Relaxed surfaces of Tm2Ti2O7 (Fd-3m)

Miller indices refer to the conventional cell with roughly a = 10.0 Å. A slab's termination, or an adsorbate's site, needn't be the most stable one. Unless it was free, the lattice is the bulk crystal's, which may come from another functional.

A (110) slab with OH added as an adsorbate (1 H, 43 O, 12 Ti and 12 Tm atoms, net moment 1 μB), relaxed in r2SCAN with the first 46 atoms held:
68
Lattice="7.0662 0 0 0 9.9931 0 0 0 25.8993" pbc="T T F"
Ti 1.767 2.375 6.484
Tm 1.767 7.917 6.633
O 3.673 8.735 6.597
O 6.926 8.735 6.597
O 0.392 1.4 6.75
O 3.141 1.4 6.75
O 1.767 3.78 7.615
O 1.767 6.365 8.031
Ti 3.616 9.87 7.97
Ti 6.984 9.87 7.97
O 5.3 0.616 8.224
O 5.3 3.782 8.224
O 5.3 6.499 8.19
O 1.767 9.217 8.249
Tm 3.604 5.023 8.485
Tm 6.996 5.023 8.485
O 0.31 1.275 9.549
O 3.223 1.275 9.549
O 3.831 8.721 9.6
O 6.768 8.721 9.6
Tm 5.3 2.279 9.712
Ti 5.3 7.479 9.772
Ti 1.767 2.287 10.027
Tm 1.767 7.49 9.958
O 0.4 3.745 10.203
O 3.134 3.745 10.203
O 3.788 6.259 10.263
O 6.811 6.259 10.263
O 5.3 1.239 11.7
O 1.767 1.526 11.7
O 5.3 4.301 11.7
Ti 0.016 4.945 11.7
Ti 3.517 4.945 11.7
O 1.767 5.835 11.7
O 5.3 8.304 11.7
O 1.767 8.733 11.7
Tm 3.647 9.819 11.7
Tm 6.952 9.819 11.7
O 3.788 6.259 13.136
O 6.811 6.259 13.136
O 0.4 3.745 13.197
O 3.134 3.745 13.197
Ti 1.767 2.287 13.373
Tm 1.767 7.49 13.441
Ti 5.3 7.479 13.627
Tm 5.3 2.279 13.687
O 0.287 1.253 13.849
O 3.21 1.253 13.823
O 3.828 8.717 13.789
O 6.783 8.713 13.795
Tm 3.589 4.992 14.923
Tm 7.007 4.992 14.917
O 5.292 0.593 15.148
O 5.298 3.772 15.163
O 5.319 6.507 15.216
O 1.753 9.162 15.167
Ti 7 9.985 15.328
O 1.761 6.324 15.399
O 1.732 3.555 15.518
Ti 3.586 9.867 15.455
O 3.173 1.34 16.635
O 0.427 1.167 16.706
Tm 1.784 7.879 16.794
O 3.673 8.654 16.771
Ti 1.799 2.368 16.904
O 6.887 8.812 16.92
O 1.874 3.383 18.462
H 2.387 3.155 19.239

A (110) slab (42 O, 12 Ti and 12 Tm atoms), relaxed in r2SCAN with the first 46 atoms held:
66
Lattice="7.0662 0 0 0 9.9931 0 0 0 25.8993" pbc="T T F"
Ti 1.767 2.375 6.484
Tm 1.767 7.917 6.633
O 3.673 8.735 6.597
O 6.926 8.735 6.597
O 0.392 1.4 6.75
O 3.141 1.4 6.75
O 1.767 3.78 7.615
O 1.767 6.365 8.031
Ti 3.616 9.87 7.97
Ti 6.984 9.87 7.97
O 5.3 0.616 8.224
O 5.3 3.782 8.224
O 5.3 6.499 8.19
O 1.767 9.217 8.249
Tm 3.604 5.023 8.485
Tm 6.996 5.023 8.485
O 0.31 1.275 9.549
O 3.223 1.275 9.549
O 3.831 8.721 9.6
O 6.768 8.721 9.6
Tm 5.3 2.279 9.712
Ti 5.3 7.479 9.772
Ti 1.767 2.287 10.027
Tm 1.767 7.49 9.958
O 0.4 3.745 10.203
O 3.134 3.745 10.203
O 3.788 6.259 10.263
O 6.811 6.259 10.263
O 5.3 1.239 11.7
O 1.767 1.526 11.7
O 5.3 4.301 11.7
Ti 0.016 4.945 11.7
Ti 3.517 4.945 11.7
O 1.767 5.835 11.7
O 5.3 8.304 11.7
O 1.767 8.733 11.7
Tm 3.647 9.819 11.7
Tm 6.952 9.819 11.7
O 3.788 6.259 13.136
O 6.811 6.259 13.136
O 0.4 3.745 13.197
O 3.134 3.745 13.197
Ti 1.767 2.287 13.373
Tm 1.767 7.49 13.441
Ti 5.3 7.479 13.627
Tm 5.3 2.279 13.687
O 0.308 1.276 13.848
O 3.223 1.274 13.85
O 3.83 8.72 13.801
O 6.77 8.722 13.797
Tm 3.603 5.022 14.915
Tm 6.996 5.022 14.915
O 5.302 0.618 15.175
O 5.3 3.782 15.176
O 5.299 6.498 15.209
O 1.769 9.22 15.15
O 1.768 6.365 15.371
Ti 3.619 9.873 15.431
Ti 6.986 9.87 15.426
O 1.765 3.779 15.783
O 3.148 1.407 16.649
O 0.398 1.394 16.651
Tm 1.768 7.919 16.767
O 3.672 8.741 16.807
O 6.925 8.73 16.795
Ti 1.769 2.376 16.915

A (110) slab (42 O, 12 Ti and 12 Tm atoms), relaxed in HSE06+D4 with the first 46 atoms held:
66
Lattice="7.0662 0 0 0 9.9931 0 0 0 25.8993" pbc="T T F"
Ti 1.767 2.375 6.484
Tm 1.767 7.917 6.633
O 3.673 8.735 6.597
O 6.926 8.735 6.597
O 0.392 1.4 6.75
O 3.141 1.4 6.75
O 1.767 3.78 7.615
O 1.767 6.365 8.031
Ti 3.616 9.87 7.97
Ti 6.984 9.87 7.97
O 5.3 0.616 8.224
O 5.3 3.782 8.224
O 5.3 6.499 8.19
O 1.767 9.217 8.249
Tm 3.604 5.023 8.485
Tm 6.996 5.023 8.485
O 0.31 1.275 9.549
O 3.223 1.275 9.549
O 3.831 8.721 9.6
O 6.768 8.721 9.6
Tm 5.3 2.279 9.712
Ti 5.3 7.479 9.772
Ti 1.767 2.287 10.027
Tm 1.767 7.49 9.958
O 0.4 3.745 10.203
O 3.134 3.745 10.203
O 3.788 6.259 10.263
O 6.811 6.259 10.263
O 5.3 1.239 11.7
O 1.767 1.526 11.7
O 5.3 4.301 11.7
Ti 0.016 4.945 11.7
Ti 3.517 4.945 11.7
O 1.767 5.835 11.7
O 5.3 8.304 11.7
O 1.767 8.733 11.7
Tm 3.647 9.819 11.7
Tm 6.952 9.819 11.7
O 3.788 6.259 13.136
O 6.811 6.259 13.136
O 0.4 3.745 13.197
O 3.134 3.745 13.197
Ti 1.767 2.287 13.373
Tm 1.767 7.49 13.441
Ti 5.3 7.479 13.627
Tm 5.3 2.279 13.687
O 0.32 1.283 13.846
O 3.213 1.283 13.846
O 3.839 8.717 13.795
O 6.76 8.717 13.795
Tm 3.607 5.026 14.903
Tm 6.993 5.026 14.903
O 5.3 0.602 15.147
O 1.767 9.226 15.126
O 5.3 3.792 15.158
O 5.3 6.504 15.188
O 1.767 6.37 15.359
Ti 3.615 9.872 15.399
Ti 6.984 9.872 15.399
O 1.767 3.779 15.779
O 0.396 1.398 16.62
O 3.137 1.398 16.62
Tm 1.767 7.932 16.74
O 3.667 8.747 16.762
O 6.933 8.747 16.762
Ti 1.767 2.361 16.873

A (110) slab with OH added as an adsorbate (1 H, 43 O, 12 Ti and 12 Tm atoms, net moment 1 μB), relaxed in HSE06+D4 with the first 46 atoms held:
68
Lattice="7.0662 0 0 0 9.9931 0 0 0 25.8993" pbc="T T F"
Ti 1.767 2.375 6.484
Tm 1.767 7.917 6.633
O 3.673 8.735 6.597
O 6.926 8.735 6.597
O 0.392 1.4 6.75
O 3.141 1.4 6.75
O 1.767 3.78 7.615
O 1.767 6.365 8.031
Ti 3.616 9.87 7.97
Ti 6.984 9.87 7.97
O 5.3 0.616 8.224
O 5.3 3.782 8.224
O 5.3 6.499 8.19
O 1.767 9.217 8.249
Tm 3.604 5.023 8.485
Tm 6.996 5.023 8.485
O 0.31 1.275 9.549
O 3.223 1.275 9.549
O 3.831 8.721 9.6
O 6.768 8.721 9.6
Tm 5.3 2.279 9.712
Ti 5.3 7.479 9.772
Ti 1.767 2.287 10.027
Tm 1.767 7.49 9.958
O 0.4 3.745 10.203
O 3.134 3.745 10.203
O 3.788 6.259 10.263
O 6.811 6.259 10.263
O 5.3 1.239 11.7
O 1.767 1.526 11.7
O 5.3 4.301 11.7
Ti 0.016 4.945 11.7
Ti 3.517 4.945 11.7
O 1.767 5.835 11.7
O 5.3 8.304 11.7
O 1.767 8.733 11.7
Tm 3.647 9.819 11.7
Tm 6.952 9.819 11.7
O 3.788 6.259 13.136
O 6.811 6.259 13.136
O 0.4 3.745 13.197
O 3.134 3.745 13.197
Ti 1.767 2.287 13.373
Tm 1.767 7.49 13.441
Ti 5.3 7.479 13.627
Tm 5.3 2.279 13.687
O 0.29 1.248 13.829
O 3.197 1.255 13.813
O 3.833 8.714 13.786
O 6.775 8.704 13.795
Tm 3.594 4.992 14.908
Tm 7.008 4.991 14.904
O 5.298 0.582 15.12
O 5.3 3.779 15.147
O 1.749 9.162 15.148
O 5.319 6.511 15.193
Ti 7.009 0.013 15.287
O 1.766 6.321 15.394
Ti 3.589 9.869 15.423
O 1.726 3.528 15.488
O 3.172 1.339 16.588
O 0.449 1.139 16.662
O 3.674 8.667 16.728
Tm 1.799 7.885 16.767
Ti 1.795 2.343 16.863
O 6.856 8.768 16.885
O 1.847 3.351 18.419
H 2.365 3.161 19.199
